Relaxed structures: P63/mmc WB2(10-12) on P63mc MgTe(10-10)

3 cells of WB2(10-12) on 4 of MgTe(10-10), with [1-210] along [1-210]; the film is strained by +1.0% and +0.0% in the plane and −0.1% along its normal. The learned potential PET-MAD placed the film on the substrate, for up to three pairs of terminations. DFT then relaxed up to 6 Å on each side of the interface, with the rest of the substrate held and the rest of the film rigid, and the same atoms of each slab alone.

The interface (120 B, 40 Mg, 40 Te and 60 W atoms), relaxed in r2SCAN+rVV10:
260
Lattice="9.1088 0 0 0 14.8723 0 0 0 44.8" pbc="T T F"
Te 4.552 4.424 7.292
Te 9.107 4.424 7.292
Te 4.552 11.861 7.292
Te 9.107 11.861 7.292
Mg 0.001 6.939 8.151
Mg 4.556 6.939 8.151
Mg 0.001 14.375 8.151
Mg 4.556 14.375 8.151
Mg 2.276 3.749 8.714
Mg 6.831 3.749 8.714
Mg 2.276 11.185 8.714
Mg 6.831 11.185 8.714
Te 2.28 0.881 8.849
Te 6.834 0.881 8.849
Te 2.28 8.317 8.849
Te 6.834 8.317 8.849
Te 2.277 4.636 11.419
Te 6.832 4.636 11.419
Te 2.277 12.072 11.419
Te 6.832 12.072 11.419
Mg 2.276 7.42 11.51
Mg 6.83 7.42 11.51
Mg 2.276 14.856 11.51
Mg 6.83 14.856 11.51
Te 0 0.947 12.764
Te 4.554 0.947 12.764
Mg 0 3.738 12.764
Mg 4.554 3.738 12.764
Te 0 8.383 12.764
Te 4.554 8.383 12.764
Mg 0 11.174 12.764
Mg 4.554 11.174 12.764
Mg 0 0.02 15.393
Mg 4.554 0.02 15.393
Te 0 4.665 15.393
Te 4.554 4.665 15.393
Mg 0 7.456 15.393
Mg 4.554 7.456 15.393
Te 0 12.101 15.393
Te 4.554 12.101 15.393
Te 2.277 0.947 16.708
Te 6.832 0.947 16.708
Mg 2.277 3.738 16.708
Mg 6.832 3.738 16.708
Te 2.277 8.383 16.708
Te 6.832 8.383 16.708
Mg 2.277 11.174 16.708
Mg 6.832 11.174 16.708
Mg 2.277 0.02 19.337
Mg 6.832 0.02 19.337
Te 2.277 4.665 19.337
Te 6.832 4.665 19.337
Mg 2.277 7.456 19.337
Mg 6.832 7.456 19.337
Te 2.277 12.101 19.337
Te 6.832 12.101 19.337
Te 4.571 8.518 20.461
Te 4.561 0.941 20.608
Te 9.075 0.961 20.622
Mg 4.553 3.714 20.594
Mg 9.107 3.757 20.636
Te 0.043 8.386 20.796
Mg 0.003 11.203 20.788
Mg 4.549 11.348 20.823
Mg 4.692 7.125 22.836
Mg 4.345 0.131 23.239
Te 4.375 4.495 23.221
Te 9.055 4.796 23.177
Mg 8.859 14.787 23.192
Te 8.996 12.091 23.533
Te 4.446 12.313 23.522
Mg 0.294 7.521 23.579
Te 6.704 8.808 23.873
Te 2.937 8.993 23.969
Te 1.98 1.152 24.18
Te 6.639 1.271 24.515
Mg 6.767 4.21 24.654
Mg 2.019 3.89 24.886
Mg 6.645 11.419 25.13
Mg 2.109 12.142 25.349
W 4.887 8.228 26.052
W 1.856 8.173 26.242
W 7.93 8.187 26.232
B 0.347 6.486 26.291
B 3.386 6.479 26.294
B 6.412 6.477 26.285
B 0.355 2.264 26.789
B 3.401 2.275 26.784
B 6.441 2.288 26.779
B 1.869 5.961 26.758
B 4.896 6.042 26.839
B 7.94 5.97 26.766
W 1.877 0.512 26.924
B 4.908 10.245 26.938
W 4.957 0.521 26.984
W 7.931 0.514 26.985
B 7.931 10.24 26.986
B 1.871 10.254 27.018
B 6.436 13.646 27.048
B 0.358 13.671 27.018
B 3.404 13.679 27.025
B 0.341 9.436 27.363
B 3.399 9.418 27.382
B 6.41 9.39 27.393
B 4.915 2.672 27.544
W 0.356 4.392 27.452
W 3.388 4.394 27.452
W 6.429 4.432 27.462
B 1.878 2.637 27.585
B 7.951 2.656 27.579
B 7.963 13.247 27.725
B 4.911 13.254 27.727
B 1.873 13.284 27.765
W 3.391 11.545 28.14
W 6.426 11.537 28.121
W 0.363 11.561 28.169
W 0.348 7.326 28.526
W 3.378 7.327 28.486
W 6.431 7.328 28.483
B 1.871 5.591 28.716
B 4.906 5.606 28.729
B 7.944 5.599 28.725
B 1.876 1.383 29.023
B 4.913 1.394 29.013
B 7.949 1.39 29.027
B 0.353 9.424 29.274
B 3.395 9.413 29.26
B 6.418 9.411 29.261
W 0.361 14.47 29.302
W 3.393 14.475 29.286
W 6.429 14.477 29.283
B 0.356 5.264 29.526
B 3.388 5.271 29.529
B 6.426 5.275 29.535
B 1.878 12.718 29.493
B 4.912 12.711 29.483
B 7.944 12.714 29.484
W 1.874 3.469 29.814
W 4.91 3.477 29.82
W 7.948 3.477 29.819
B 1.868 8.524 29.818
B 4.908 8.518 29.815
B 7.942 8.523 29.817
B 0.358 1.705 30.06
B 3.393 1.704 30.056
B 6.428 1.701 30.06
B 0.356 12.397 30.331
B 3.395 12.4 30.329
B 6.427 12.399 30.323
W 1.875 10.606 30.586
W 4.907 10.606 30.585
W 7.946 10.609 30.583
W 1.875 6.446 30.912
W 4.909 6.444 30.932
W 7.942 6.447 30.919
B 0.356 4.667 31.167
B 3.39 4.668 31.169
B 6.428 4.671 31.172
B 0.356 0.489 31.448
B 3.393 0.489 31.448
B 6.429 0.489 31.448
B 1.873 8.534 31.676
B 4.91 8.534 31.676
B 7.946 8.534 31.676
W 1.874 13.586 31.714
W 4.91 13.586 31.714
W 7.946 13.586 31.714
B 1.873 4.359 31.971
B 4.909 4.359 31.971
B 7.946 4.359 31.971
B 0.354 11.794 31.966
B 3.391 11.794 31.966
B 6.427 11.794 31.966
W 0.355 2.569 32.224
W 3.391 2.569 32.224
W 6.427 2.569 32.224
B 0.355 7.623 32.257
B 3.391 7.623 32.257
B 6.428 7.623 32.257
B 1.873 0.795 32.484
B 4.91 0.795 32.484
B 7.946 0.795 32.484
B 1.873 11.494 32.779
B 4.909 11.494 32.779
B 7.945 11.494 32.779
W 0.354 9.707 33.016
W 3.391 9.707 33.016
W 6.427 9.707 33.016
W 0.356 5.546 33.341
W 3.393 5.546 33.341
W 6.429 5.546 33.341
B 1.874 3.75 33.6
B 4.91 3.75 33.6
B 7.947 3.75 33.6
B 1.875 14.443 33.868
B 4.911 14.443 33.868
B 7.947 14.443 33.868
B 0.354 7.64 34.114
B 3.39 7.64 34.114
B 6.427 7.64 34.114
W 0.356 12.68 34.119
W 3.392 12.68 34.119
W 6.428 12.68 34.119
B 0.356 3.432 34.433
B 3.392 3.432 34.433
B 6.428 3.432 34.433
B 1.873 10.881 34.404
B 4.909 10.881 34.404
B 7.946 10.881 34.404
W 1.874 1.677 34.642
W 4.911 1.677 34.642
W 7.947 1.677 34.642
B 1.873 6.746 34.655
B 4.91 6.746 34.655
B 7.946 6.746 34.655
B 0.356 14.782 34.859
B 3.392 14.782 34.859
B 6.428 14.782 34.859
B 0.354 10.566 35.225
B 3.391 10.566 35.225
B 6.427 10.566 35.225
W 1.872 8.824 35.438
W 4.908 8.824 35.438
W 7.944 8.824 35.438
W 1.877 4.641 35.742
W 4.913 4.641 35.742
W 7.949 4.641 35.742
B 0.356 2.943 36.225
B 3.392 2.943 36.225
B 6.428 2.943 36.225
B 0.356 13.517 36.432
B 3.392 13.517 36.432
B 6.429 13.517 36.432
W 1.875 11.792 36.469
W 4.911 11.792 36.469
W 7.947 11.792 36.469
B 1.873 6.719 36.618
B 4.91 6.719 36.618
B 7.946 6.719 36.618
B 0.356 5.983 36.827
B 3.392 5.983 36.827
B 6.428 5.983 36.827
W 0.357 0.801 36.909
W 3.393 0.801 36.909
W 6.429 0.801 36.909
B 1.875 2.519 36.891
B 4.911 2.519 36.891
B 7.947 2.519 36.891
B 1.875 13.988 37.072
B 4.911 13.988 37.072
B 7.947 13.988 37.072
B 0.355 10.261 37.228
B 3.392 10.261 37.228
B 6.428 10.261 37.228
B 1.874 9.691 37.648
B 4.91 9.691 37.648
B 7.946 9.691 37.648
W 0.356 8.042 37.683
W 3.392 8.042 37.683
W 6.428 8.042 37.683

The strained slab of P63/mmc WB2(10-12) alone (120 B and 60 W atoms), relaxed in r2SCAN+rVV10:
180
Lattice="9.1088 0 0 0 14.8723 0 0 0 25.6" pbc="T T F"
B 0.376 6.501 7.049
B 3.413 6.501 7.049
B 6.449 6.501 7.049
W 1.894 8.19 7.16
W 4.931 8.19 7.16
W 7.967 8.19 7.16
B 1.894 5.873 7.281
B 4.931 5.873 7.281
B 7.967 5.873 7.281
B 0.376 2.297 7.598
B 3.413 2.297 7.598
B 6.449 2.297 7.598
W 1.895 0.605 7.815
W 4.931 0.605 7.815
W 7.967 0.605 7.815
B 1.894 10.324 7.869
B 4.931 10.324 7.869
B 7.967 10.324 7.869
B 0.376 13.775 7.856
B 3.413 13.775 7.856
B 6.449 13.775 7.856
B 0.376 9.56 8.09
B 3.413 9.56 8.09
B 6.449 9.56 8.09
B 1.895 2.744 8.339
B 4.931 2.744 8.339
B 7.967 2.744 8.339
W 0.376 4.49 8.261
W 3.413 4.49 8.261
W 6.449 4.49 8.261
B 1.895 13.304 8.48
B 4.931 13.304 8.48
B 7.967 13.304 8.48
W 0.376 11.639 9.002
W 3.413 11.639 9.002
W 6.449 11.639 9.002
W 0.377 7.423 9.331
W 3.413 7.423 9.331
W 6.449 7.423 9.331
B 1.895 5.669 9.541
B 4.931 5.669 9.541
B 7.967 5.669 9.541
B 1.895 1.468 9.858
B 4.931 1.468 9.858
B 7.967 1.468 9.858
B 0.376 9.509 10.121
B 3.413 9.509 10.121
B 6.449 9.509 10.121
W 0.377 14.554 10.145
W 3.413 14.554 10.145
W 6.449 14.554 10.145
B 0.377 5.333 10.332
B 3.413 5.333 10.332
B 6.449 5.333 10.332
B 1.895 12.827 10.312
B 4.931 12.827 10.312
B 7.967 12.827 10.312
B 1.895 8.614 10.644
B 4.931 8.614 10.644
B 7.967 8.614 10.644
W 1.895 3.548 10.661
W 4.931 3.548 10.661
W 7.967 3.548 10.661
B 0.377 1.784 10.891
B 3.413 1.784 10.891
B 6.449 1.784 10.891
B 0.376 12.487 11.161
B 3.413 12.487 11.161
B 6.449 12.487 11.161
W 1.894 10.692 11.423
W 4.93 10.692 11.423
W 7.967 10.692 11.423
W 1.895 6.523 11.747
W 4.931 6.523 11.747
W 7.967 6.523 11.747
B 0.376 4.754 11.999
B 3.413 4.754 11.999
B 6.449 4.754 11.999
B 0.378 0.568 12.281
B 3.414 0.568 12.281
B 6.45 0.568 12.281
B 1.895 8.613 12.508
B 4.931 8.613 12.508
B 7.967 8.613 12.508
W 1.895 13.665 12.546
W 4.931 13.665 12.546
W 7.967 13.665 12.546
B 1.894 4.439 12.803
B 4.931 4.439 12.803
B 7.967 4.439 12.803
B 0.376 11.873 12.799
B 3.412 11.873 12.799
B 6.448 11.873 12.799
W 0.376 2.649 13.056
W 3.413 2.649 13.056
W 6.449 2.649 13.056
B 0.376 7.702 13.089
B 3.413 7.702 13.089
B 6.449 7.702 13.089
B 1.895 0.874 13.316
B 4.931 0.874 13.316
B 7.967 0.874 13.316
B 1.894 11.573 13.611
B 4.93 11.573 13.611
B 7.966 11.573 13.611
W 0.376 9.787 13.848
W 3.412 9.787 13.848
W 6.448 9.787 13.848
W 0.378 5.625 14.173
W 3.414 5.625 14.173
W 6.45 5.625 14.173
B 1.895 3.829 14.432
B 4.932 3.829 14.432
B 7.968 3.829 14.432
B 1.896 14.522 14.7
B 4.932 14.522 14.7
B 7.968 14.522 14.7
B 0.376 7.719 14.946
B 3.412 7.719 14.946
B 6.448 7.719 14.946
W 0.377 12.759 14.951
W 3.413 12.759 14.951
W 6.449 12.759 14.951
B 1.894 10.96 15.237
B 4.931 10.96 15.237
B 7.967 10.96 15.237
B 0.377 3.512 15.266
B 3.413 3.512 15.266
B 6.45 3.512 15.266
W 1.896 1.756 15.474
W 4.932 1.756 15.474
W 7.968 1.756 15.474
B 1.895 6.825 15.487
B 4.931 6.825 15.487
B 7.967 6.825 15.487
B 0.377 14.861 15.691
B 3.413 14.861 15.691
B 6.45 14.861 15.691
B 0.376 10.645 16.058
B 3.412 10.645 16.058
B 6.448 10.645 16.058
W 1.893 8.903 16.271
W 4.929 8.903 16.271
W 7.965 8.903 16.271
W 1.898 4.72 16.575
W 4.934 4.72 16.575
W 7.971 4.72 16.575
B 0.377 3.022 17.057
B 3.413 3.022 17.057
B 6.449 3.022 17.057
W 1.896 11.871 17.302
W 4.932 11.871 17.302
W 7.968 11.871 17.302
B 0.377 13.596 17.265
B 3.414 13.596 17.265
B 6.45 13.596 17.265
B 1.895 6.798 17.451
B 4.931 6.798 17.451
B 7.967 6.798 17.451
W 0.378 0.881 17.741
W 3.414 0.881 17.741
W 6.45 0.881 17.741
B 1.896 2.598 17.724
B 4.932 2.598 17.724
B 7.968 2.598 17.724
B 0.377 6.062 17.66
B 3.413 6.062 17.66
B 6.449 6.062 17.66
B 1.896 14.067 17.905
B 4.932 14.067 17.905
B 7.968 14.067 17.905
B 0.377 10.34 18.061
B 3.413 10.34 18.061
B 6.449 10.34 18.061
W 0.377 8.121 18.515
W 3.413 8.121 18.515
W 6.449 8.121 18.515
B 1.895 9.77 18.481
B 4.931 9.77 18.481
B 7.968 9.77 18.481
